Relaxed structures: Fd-3m La2Hf2O7(110) on F-43m ScPdSb(110)

1 cell of La2Hf2O7(110) on 3 of ScPdSb(110), with [1-10] along [1-1-2]; the film is strained by +2.1% and +2.1% in the plane and −1.3% along its normal. The learned potential PET-MAD placed the film on the substrate, for up to three pairs of terminations. DFT then relaxed up to 6 Å on each side of the interface, with the rest of the substrate held and the rest of the film rigid, and the same atoms of each slab alone.

The strained slab of Fd-3m La2Hf2O7(110) alone (20 Hf, 20 La and 70 O atoms), relaxed in r2SCAN+rVV10:
110
Lattice="4.4745 6.3279 0 -8.949 6.3279 0 0 0 33.6" pbc="T T F"
O 0.137 1.806 7.288
O 2.152 4.514 7.27
La 2.324 7.314 7.491
Hf 0.27 3.866 7.601
O -1.885 3.48 7.8
O -0.134 5.929 7.814
O 0.783 8.229 9.168
La -5.495 10.294 9.219
O 3.332 6.429 9.282
La -7.726 7.098 9.27
O -5.607 7.99 9.326
O -3.127 10.984 9.284
O 0.805 3.453 9.403
Hf -3.008 3.887 9.435
O -2.63 5.895 9.427
Hf -0.843 6.907 9.419
O -4.604 4.416 10.625
O -1.895 8.24 10.613
O -1.867 3.356 10.925
O 0.02 6.014 10.925
La -4.278 7.081 10.906
Hf -2.186 10.315 10.976
Hf 0.212 3.877 11.317
La 2.471 7.013 11.303
O 0.352 1.843 11.544
O 2.177 4.424 11.542
O -6.742 6.005 11.527
O -4.104 9.708 11.535
O 3.918 6.001 13.046
O -3.229 6.312 12.991
O -1.392 9.759 12.993
La -3.313 3.953 13.078
O -0.608 4.462 13.069
Hf -7.633 7.067 13.053
La -1.03 7.167 13.08
O 1.206 7.92 13.073
O -5.908 8.203 13.116
Hf -5.411 10.208 13.05
O 0.345 1.846 14.58
O 2.172 4.424 14.58
O -6.767 6.002 14.582
O -4.117 9.751 14.579
Hf 0.146 3.924 14.917
La -4.328 7.087 14.919
La 2.383 7.087 14.918
Hf -2.093 10.254 14.919
O -1.881 3.423 15.256
O -4.54 4.424 15.259
O -0.056 6.001 15.257
O -1.888 8.177 15.259
O 0.867 3.416 16.791
Hf -3.209 3.923 16.791
O -2.795 6.003 16.789
O 3.519 6.284 16.791
La -7.685 7.088 16.791
Hf -0.972 7.088 16.791
O -5.464 7.891 16.791
O 0.851 8.172 16.795
La -5.449 10.251 16.791
O -2.817 10.761 16.79
O -1.88 3.423 18.324
O -4.54 4.424 18.326
O -0.055 6.002 18.327
O -1.892 8.174 18.325
Hf 0.144 3.926 18.664
La -4.329 7.087 18.663
La 2.383 7.087 18.664
Hf -2.091 10.251 18.663
O 0.349 1.849 19.004
O 2.172 4.424 19.004
O -6.768 6.001 19.002
O -4.118 9.751 19.001
La -3.212 3.923 20.536
O -0.579 4.433 20.535
O 3.917 6.003 20.535
O -3.193 6.284 20.536
Hf -7.684 7.088 20.537
La -0.974 7.088 20.536
O 1.248 7.891 20.537
O -5.861 8.172 20.54
O -1.37 9.744 20.536
Hf -5.446 10.251 20.536
O 0.323 1.838 22.045
O 2.172 4.452 22.048
O -4.107 9.741 22.032
O -6.776 6.004 22.052
Hf 0.222 3.869 22.311
La 2.486 6.994 22.311
Hf -2.168 10.297 22.548
La -4.299 7.102 22.6
O -1.859 3.371 22.674
O 0.014 6.003 22.674
O -4.588 4.419 22.918
O -1.886 8.222 22.922
O 0.842 3.427 24.193
Hf -3.016 3.901 24.159
O -2.643 5.908 24.164
Hf -0.85 6.906 24.182
O -5.591 7.982 24.22
O 3.344 6.431 24.319
La -7.681 7.046 24.316
O -3.092 10.963 24.284
O 0.771 8.239 24.427
La -5.449 10.273 24.396
O -1.866 3.462 25.774
O -0.135 5.893 25.762
Hf 0.3 3.856 25.993
La 2.377 7.358 26.104
O 0.141 1.787 26.312
O 2.189 4.462 26.33
